Relaxed structures: amorphous Y86La14 oxide

A learned potential made each cell by melting and quenching, and DFT then relaxed it at 0 K.

A cell of the glass, with its volume free (La6O60Y34), relaxed in r2SCAN+rVV10:
100
Lattice="11.5388 0 0 0 11.5388 0 0 0 11.5388" pbc="T T T"
O 9.429 5.44 0.074
Y 11.477 6.215 0.076
Y 3.267 11.485 0.33
O 6.32 6.147 0.45
Y 0.05 10.116 0.462
La 6.6 9.265 0.619
O 8.44 2.414 0.842
O 0.599 4.409 1.015
O 5.01 1.155 1.172
O 4.067 4.318 1.157
O 2.979 7.377 1.165
O 8.436 8.045 1.331
O 2.067 1.761 1.41
O 11.449 8.144 1.397
O 1.854 10.572 1.887
La 8.171 5.739 2.016
O 7.739 10.895 1.996
O 10.684 11.238 2.107
La 4.627 6.216 2.321
O 5.15 9.647 2.446
Y 9.036 1.143 2.538
Y 3.645 2.777 2.572
La 1.801 8.412 2.903
Y 5.848 0.148 2.964
Y 0.901 0.778 2.988
Y 0.335 4.235 3.118
La 9.347 9.275 3.072
O 6.498 7.141 3.426
O 10.668 2.341 3.537
O 10.057 5.39 3.532
O 7.354 1.554 3.91
O 7.484 4.339 3.972
O 4.434 4.454 3.986
O 4.481 1.503 4.138
O 1.914 3.067 4.137
O 1.268 6.001 4.102
O 3.479 7.855 4.449
Y 5.417 8.779 4.577
O 9.427 11.131 4.706
O 0.454 8.736 4.881
O 1.517 0.233 4.993
Y 9.336 3.563 5.024
O 8.988 7.972 5.025
O 5.914 10.841 5.014
Y 5.945 3.073 5.061
Y 7.336 6.134 5.209
Y 10.902 6.72 5.181
Y 2.823 5.031 5.328
Y 7.687 0.353 5.79
Y 3.917 0.233 5.927
Y 11.28 10.629 5.968
O 11.227 3.965 6.119
Y 1.066 2.239 6.209
O 9.12 5.541 6.254
O 6.365 7.754 6.306
O 8.027 2.474 6.426
Y 2.36 8.406 6.388
O 5.996 4.806 6.544
O 5.281 1.722 6.925
O 4.135 9.703 6.939
O 3.236 6.504 6.976
O 2.474 3.785 7.122
O 0.433 6.774 7.238
Y 8.276 8.473 7.259
O 11.194 0.827 7.395
O 9.992 9.695 7.424
O 2.522 1.003 7.459
O 1.193 9.781 7.642
O 7.457 10.583 7.575
Y 5.283 6.608 7.841
Y 10.441 5.17 7.945
Y 7.109 3.41 8.26
Y 3.764 2.438 8.509
Y 2.041 5.599 8.695
Y 11.312 8.499 8.733
O 9.491 7.2 8.763
Y 5.723 10.055 8.817
La 9.246 0.014 8.963
Y 1.177 0.11 9.025
O 8.815 4.482 9.149
O 6.712 8.133 9.059
O 6.336 5.306 9.195
O 8.271 1.977 9.625
O 3.874 6.617 9.638
O 0.15 4.595 9.775
O 5.581 2.786 9.874
O 2.978 4.027 9.868
Y 7.946 6.37 10.132
O 1.102 7.271 10.065
O 10.672 10.177 10.06
O 2.772 1.253 10.166
O 11.363 1.648 10.419
O 7.067 11.012 10.408
Y 9.75 3.236 10.73
Y 4.845 4.82 10.742
O 1.804 10.191 10.673
Y 2.984 8.257 10.77
O 4.562 9.827 10.759
Y 1.502 2.949 11.097
Y 6.758 1.482 11.217

A cell of the glass, with its volume free (La5O60Y35), relaxed in r2SCAN+rVV10:
100
Lattice="11.4378 0 0 0 11.4378 0 0 0 11.4378" pbc="T T T"
O 3.247 0.058 0
O 9.084 0.853 0.04
Y 6.911 7.966 0.044
O 6.131 2.506 0.175
O 10.814 4.347 0.157
O 7.844 6.04 0.366
O 3.152 8.145 0.425
O 8.54 9.458 0.858
O 10.577 7.375 1.028
Y 10.41 2.356 1.123
O 1.603 5.85 1.095
Y 4.444 9.901 1.088
O 5.394 5.227 1.26
Y 1.722 0.426 1.626
Y 7.951 11.324 1.85
Y 4.748 3.138 1.854
O 5.687 8.149 1.867
Y 3.708 6.451 1.993
Y 11.059 5.569 2.219
O 5.852 11.253 2.287
Y 7.337 5.477 2.427
O 9.234 4.174 2.465
O 3.291 1.678 2.718
O 0.519 1.959 2.706
Y 10.002 8.74 2.688
O 3.05 10.411 2.699
O 9.331 1.248 2.839
O 0.207 10.419 3.078
O 3.567 4.45 3.237
O 6.418 3.543 3.29
O 8.558 7.134 3.472
O 0.054 7.521 3.718
O 8.303 10.042 3.747
O 3.017 7.473 3.758
Y 6.648 8.461 3.816
Y 2.052 3.056 3.959
O 0.568 4.659 4.101
O 5.77 6.367 4.136
Y 1.899 9.358 4.137
La 4.51 0.217 4.182
Y 10.958 0.674 4.23
La 8.42 2.881 4.298
Y 1.502 6.39 4.916
O 4.84 9.383 4.905
Y 5.127 4.344 5.01
O 2.465 11.163 5.515
O 0.539 2.217 5.587
O 9.364 0.775 5.735
O 3.865 2.382 5.722
O 9.337 4.548 5.653
Y 9.39 6.877 5.672
Y 4.43 7.348 5.696
O 3.18 5.389 5.916
O 6.709 3.12 5.986
Y 8.397 10.21 6.027
O 7.454 8.165 6.056
O 10.194 9.007 6.051
O 2.346 8.358 6.205
Y 11.386 4.157 6.614
O 0.047 6.382 6.607
O 6.05 11.067 6.821
Y 2.097 1.534 6.987
O 5.576 5.647 6.979
Y 3.659 10.084 7.125
Y 5.743 1.716 7.387
Y 8.106 4.053 7.516
La 0.411 8.482 7.63
Y 9.962 1.144 7.785
O 8.756 6.172 7.826
O 5.02 8.524 7.834
O 1.78 3.506 8.032
Y 3.582 4.776 7.967
Y 6.833 7.131 7.99
O 0.519 0.251 8.093
O 7.874 1.923 8.057
O 10.18 3.328 8.139
O 3.506 0.594 8.42
O 8.895 10.723 8.507
Y 6.621 10.191 8.848
O 5.006 3.303 8.871
O 2.357 9.353 8.922
O 2.652 6.082 9.468
O 6.143 0.662 9.568
O 7.969 8.428 9.616
O 10.951 7.863 9.707
O 7.822 4.172 9.763
Y 3.893 7.918 9.76
O 5.703 6.653 9.903
Y 1.603 11.235 9.92
Y 7.726 1.99 10.229
La 9.486 5.872 10.235
Y 4.377 1.611 10.344
Y 9.704 9.715 10.416
O 5.453 9.438 10.594
La 1.544 4.094 10.691
Y 5.874 4.645 10.664
O 0.839 1.681 11.306
O 0.375 10.049 11.297
O 3.59 3.434 11.361
Y 0.984 7.842 11.41

A cell of the glass, with its volume free (La6O60Y34), relaxed in r2SCAN+rVV10:
100
Lattice="11.4294 0 0 0 11.4294 0 0 0 11.4294" pbc="T T T"
Y 5.729 7.403 0.049
O 3.207 2.259 0.307
Y 10.655 7.381 0.273
La 0.218 3.944 0.466
O 6.088 0.632 0.775
O 0.437 1.437 0.786
O 4.571 5.657 0.778
O 9.472 3.342 1.026
O 7.7 6.08 1.19
Y 11.203 10.504 1.2
O 9.305 0.123 1.45
O 4.174 8.291 1.481
O 6.969 9.256 1.529
O 2.809 10.793 1.48
O 0.903 8.655 1.738
O 10.884 5.737 1.769
Y 5.062 10.399 1.826
La 5.626 2.561 1.955
Y 2.239 1.405 2.165
O 9.669 8.648 2.241
Y 8.897 4.722 2.573
Y 10.478 1.732 2.679
Y 3.896 6.485 2.733
O 0.942 3.084 2.845
Y 7.635 7.575 2.784
O 4.135 1.157 3.115
Y 8.32 10.565 3.119
O 0.566 11.383 3.15
O 7.052 3.682 3.323
Y 11.295 7.272 3.299
Y 2.283 9.678 3.433
O 3.783 4.414 3.568
O 6.796 0.606 3.682
O 5.737 6.749 3.901
O 2.289 7.522 3.974
O 4.491 9.845 3.972
O 9.689 3.293 4.069
O 9.117 6.432 4.118
O 9.552 0.461 4.372
O 7.578 9.018 4.549
Y 1.837 4.06 4.553
Y 5.063 0.449 4.916
Y 7.945 2.154 4.904
Y 5.692 4.572 4.924
O 0.378 5.697 4.85
O 11.113 8.646 5.028
Y 5.485 8.482 5.45
O 1.91 10.49 5.461
Y 11.134 10.792 5.514
O 5.709 2.332 5.82
Y 9.785 4.796 5.752
Y 9.036 7.967 5.823
O 2.429 2.561 6.049
Y 1.403 7.474 6.058
O 7.613 4.186 6.155
O 4.346 5.263 6.424
O 5.613 10.456 6.655
O 8.298 1.418 6.925
O 7.051 7.436 6.914
O 10.834 3.546 7.105
O 9.548 9.718 7.051
La 2.537 0.465 7.179
O 4.076 7.999 7.172
O 9.971 6.436 7.281
O 1.625 5.695 7.357
Y 7.704 10.882 7.623
O 0.282 0.337 7.676
Y 3.072 3.918 7.665
Y 6.678 2.796 7.889
Y 5.463 6.317 8.001
O 1.05 8.535 7.956
Y 9.974 1.923 8.36
Y 11.321 4.936 8.639
O 5.052 4.226 8.726
Y 4.913 9.55 8.689
O 6.291 0.721 8.948
Y 10.992 9.925 8.896
O 3.179 2.105 8.968
Y 2.319 7.013 8.99
La 8.561 7.403 8.972
O 8.428 3.335 9.076
O 7.08 9.29 9.168
O 9.233 0.02 9.272
O 3.193 10.906 9.281
O 0.067 2.878 9.761
O 2.166 4.852 9.762
O 4.337 7.521 9.763
O 6.868 6.185 9.863
Y 1.482 1.255 10.27
O 9.989 5.701 10.328
Y 4.746 0.897 10.391
O 9.682 8.899 10.478
O 1.078 7.433 10.648
O 0.713 10.626 10.636
Y 4.079 4.158 10.728
Y 7.935 4.398 10.852
O 5.044 10.029 10.931
La 7.791 10.763 10.998
O 6.048 3.201 11.165
La 2.616 9.196 11.276

A cell of the glass, with its volume free (La5O60Y35), relaxed in r2SCAN+rVV10:
100
Lattice="11.4984 0 0 0 11.4984 0 0 0 11.4984" pbc="T T T"
Y 4.569 6.675 0.085
Y 9.96 7.248 0.213
Y 0.235 10.479 0.155
Y 6.957 9.408 0.348
Y 10.554 3.966 0.362
Y 2.384 1.617 0.487
O 6.326 2.536 0.655
Y 8.005 1.109 0.822
O 8.796 5.447 0.78
Y 3.474 9.828 0.768
O 5.871 5.16 0.917
O 0.033 5.725 1.283
O 2.908 7.737 1.275
O 10.065 11.457 1.318
O 0.407 2.608 1.435
O 11.187 8.753 1.417
O 5.778 7.866 1.598
O 8.491 8.232 1.566
O 1.813 11.18 1.558
O 3.123 2.829 2.128
O 7.291 10.785 2.123
Y 7.339 6.418 2.238
Y 5.107 3.615 2.261
O 8.682 2.402 2.51
Y 1.08 7.206 2.477
Y 9.394 9.846 2.703
O 4.192 9.882 2.82
Y 10.631 1.462 2.923
Y 1.423 3.965 2.984
O 2.707 5.753 3.221
Y 4.236 7.51 3.262
O 5.562 5.655 3.363
La 2.228 10.743 3.932
Y 5.901 10.682 3.961
O 9.143 0.217 4.208
O 5.705 2.837 4.228
O 10.967 3.262 4.164
O 8.248 6.285 4.282
O 1.843 8.518 4.261
O 0.328 6.055 4.438
Y 7.748 2.055 4.472
O 0.359 0.519 4.643
O 10.072 9.017 4.675
O 6.249 8.81 4.846
O 2.162 3.379 5.006
Y 9.95 5.019 5.081
O 4.052 11.092 5.263
La 6.068 5.218 5.43
O 4.148 6.921 5.391
Y 2.534 5.485 5.568
O 6.626 0.581 5.686
O 8.045 3.792 5.736
Y 8.204 7.984 5.719
Y 0.242 7.877 5.771
Y 10.219 10.937 5.939
Y 0.484 2.346 5.989
La 4.297 1.796 6.188
Y 4.477 8.792 6.47
O 9.957 6.879 6.729
O 4.124 4.276 6.817
O 10.626 3.929 6.986
O 6.968 6.703 7.065
O 0.095 9.554 7.243
O 8.63 9.798 7.162
O 1.321 6.41 7.265
O 11.112 0.863 7.408
O 2.225 1.607 7.389
Y 7.118 11.452 7.716
O 2.93 9.76 7.773
Y 8.236 3.605 7.889
O 5.878 9.646 7.95
O 8.563 1.525 8.117
O 4.39 7.36 8.201
O 5.106 0.818 8.289
Y 10.796 5.609 8.434
Y 1.272 11.198 8.36
Y 4.773 5.226 8.677
Y 9.968 9.036 8.758
Y 6.645 7.823 8.891
La 2.028 3.321 9.072
O 6.337 3.543 9.069
La 2.163 7.691 9.112
O 8.905 5.092 9.329
Y 4.341 10.449 9.314
Y 10.339 1.497 9.445
O 11.164 7.439 9.765
O 10.654 10.798 9.759
O 11.477 3.883 9.853
O 3.115 5.708 9.996
O 1.065 1.227 10.136
O 6.136 6.157 10.093
O 8.365 8.459 10.242
Y 5.443 1.752 10.296
O 2.034 9.806 10.372
O 3.567 2.88 10.528
O 6.933 11.421 10.623
O 5.014 8.853 10.721
O 9.056 2.545 10.947
Y 7.344 4.429 10.945
O 4.04 0.208 11.194

A cell of the glass, with its volume free (La6O60Y34), relaxed in r2SCAN+rVV10:
100
Lattice="11.4514 0 0 0 11.4514 0 0 0 11.4514" pbc="T T T"
O 0.957 5.949 0.313
O 4.616 10.864 0.343
La 3.078 4.738 0.933
Y 0.621 8.044 0.948
Y 9.388 10.203 0.91
Y 2.589 0.425 1.086
Y 8.941 1.881 1.14
O 2.283 9.558 1.174
Y 7.279 7.092 1.27
O 0.873 1.895 1.423
O 3.966 2.235 1.468
La 10.777 4.93 1.686
Y 6.216 10.476 1.726
O 6.68 1.293 1.923
O 7.976 9.001 2.057
O 6.022 5.554 2.318
O 10.896 9.416 2.265
O 8.83 6.15 2.511
O 9.406 0.348 2.706
O 9.25 3.219 2.792
O 1.47 4.408 2.777
O 0.01 6.906 2.781
O 3.119 7.042 2.805
O 5.434 8.677 3.054
Y 3.241 9.231 3.057
O 1.875 0.115 3.288
Y 5.066 1.895 3.365
Y 1.196 2.437 3.579
Y 7.686 4.596 3.554
O 4.652 11.189 3.557
Y 11.225 10.985 3.659
La 9.626 7.975 3.869
Y 5.059 6.667 3.999
La 1.495 6.147 4.331
Y 8.838 1.798 4.577
O 3.154 2.154 4.608
O 6.663 2.836 4.609
O 2.208 9.257 4.938
O 11.129 1.386 4.986
O 6.867 5.824 5.144
La 6.054 9.968 5.125
O 10.526 9.8 5.291
O 3.633 5.641 5.374
Y 2.801 11.449 5.383
O 9.032 3.855 5.544
O 10.977 6.83 5.617
O 7.984 8.713 5.557
O 7.668 0.25 5.708
O 0.862 3.929 5.733
O 5.22 7.986 5.96
Y 3.053 3.665 6.24
Y 0.656 8.757 6.52
O 4.583 11.299 6.603
Y 7.005 4.164 6.695
Y 10.52 5.008 6.734
Y 7.149 7.213 6.885
Y 8.981 10.113 6.989
Y 0.252 1.574 7.169
O 5.054 3.147 7.152
Y 6.187 1.233 7.333
Y 3.825 6.839 7.265
O 1.521 10.855 7.252
O 1.822 7.376 7.647
O 2.401 1.954 7.664
O 8.507 5.615 7.768
O 10.311 0.104 8.031
O 7.799 2.674 8.108
O 2.92 4.943 8.096
O 5.721 5.956 8.085
O 10.508 8.799 8.095
O 7.436 11.189 8.381
O 7.737 8.504 8.569
Y 3.292 11.364 8.618
O 10.638 2.713 8.755
O 10.827 5.644 9.015
Y 3.748 3.235 9.138
O 4.313 9.468 9.113
O 4.939 1.22 9.326
Y 8.829 1.068 9.354
Y 9.443 7.343 9.4
Y 1.516 6.08 9.552
La 0.172 10.179 9.63
Y 9.002 4.139 9.667
Y 6.416 9.819 9.767
Y 5.768 5.933 10.197
O 1.857 0.409 10.348
O 1.526 8.35 10.302
O 2.088 3.721 10.53
Y 0.443 2.28 10.728
O 3.657 6.441 10.656
O 7.771 2.47 10.828
O 5.075 3.92 10.772
O 8.027 5.996 10.779
O 10.255 0.457 11.039
Y 3.627 8.65 10.996
O 10.241 8.646 11.052
O 5.921 8.083 11.215
O 7.509 10.965 11.334
Y 5.727 1.823 11.376
O 10.178 3.473 11.443

A cell of the glass, with its volume free (La6O60Y34), relaxed in r2SCAN+rVV10:
100
Lattice="11.5101 0 0 0 11.5101 0 0 0 11.5101" pbc="T T T"
O 7.392 1.783 0.136
O 0.494 6.629 0.089
O 3.442 6.889 0.12
O 10.166 0.745 0.218
O 7.158 10.254 0.447
Y 2.893 11.325 0.493
Y 11.232 10.441 0.749
O 10.025 3.531 0.788
O 6.484 5.256 0.896
Y 8.466 8.452 0.875
O 1.428 3.874 1.168
Y 2.003 8.007 1.35
O 1.145 0.75 1.492
Y 3.667 2.912 1.616
La 7.787 3.598 1.641
Y 11.037 5.298 1.619
La 8.345 0.362 1.789
Y 5.012 6.562 1.772
Y 5.461 9.784 1.972
O 6.742 7.989 2.088
O 9.634 9.792 2.088
O 9.491 6.827 2.254
O 0.897 9.546 2.524
O 3.852 4.888 2.576
O 3.886 11.367 2.58
O 5.565 2.654 2.773
O 0.972 6.704 2.767
O 3.819 8.319 2.755
La 0.154 1.983 3.174
O 6.754 10.981 3.364
O 9.265 1.863 3.474
Y 10.918 8.217 3.514
O 11.288 4.293 3.625
O 2.429 2.775 3.715
Y 1.969 4.982 3.734
O 7.612 4.469 3.791
O 5.715 6.441 3.928
Y 7.86 6.693 3.91
Y 2.272 10.617 4.012
Y 5.275 0.956 4.194
Y 5.369 4.324 4.291
O 8.969 8.448 4.705
O 0.63 0.417 4.754
Y 4.289 7.635 5.007
La 9.434 3.677 5.081
Y 7.649 10.2 5.267
O 3.609 0.262 5.368
O 3.395 5.43 5.368
O 0.282 7.746 5.502
O 2.869 9.23 5.552
O 5.057 2.752 5.769
O 9.052 5.882 5.77
O 5.932 8.919 5.871
La 2.5 2.139 6.049
O 6.303 0.203 6.068
O 11.475 2.941 6.406
Y 9.933 7.779 6.617
O 9.355 10.587 6.624
Y 10.957 0.716 6.666
O 6.351 5.692 6.858
Y 1.794 8.105 7.123
Y 4.373 10.486 7.059
O 8.407 3.013 7.249
O 3.974 7.405 7.263
O 1.481 0.527 7.391
Y 6.368 1.9 7.432
Y 4.286 5.173 7.485
Y 6.267 7.77 7.771
O 2.626 3.694 7.92
Y 8.265 5.125 7.85
Y 0.541 4.503 7.961
O 10.37 6.002 8.235
O 8.371 8.13 8.175
O 11.414 8.961 8.192
O 4.682 0.716 8.466
O 2.765 9.597 8.466
O 5.323 3.453 8.679
Y 9.08 10.243 8.799
O 10.562 0.365 8.864
O 1.639 6.456 8.871
O 5.56 9.516 8.915
O 7.598 0.437 9.042
Y 1.084 10.845 9.109
O 5.274 6.499 9.408
Y 3.534 2.25 9.523
Y 11.154 7.44 9.746
O 0.535 3.801 9.921
O 7.98 4.335 9.864
Y 3.904 8.307 9.87
La 8.904 2.146 9.959
O 1.829 1.001 10.371
Y 5.884 4.695 10.393
Y 5.896 11.316 10.355
O 9.932 9.071 10.762
Y 2.092 5.233 10.853
O 3.833 3.902 11.078
O 1.485 9.597 11.175
O 4.401 1.22 11.39
Y 0.322 2.295 11.461
O 4.398 9.775 11.506
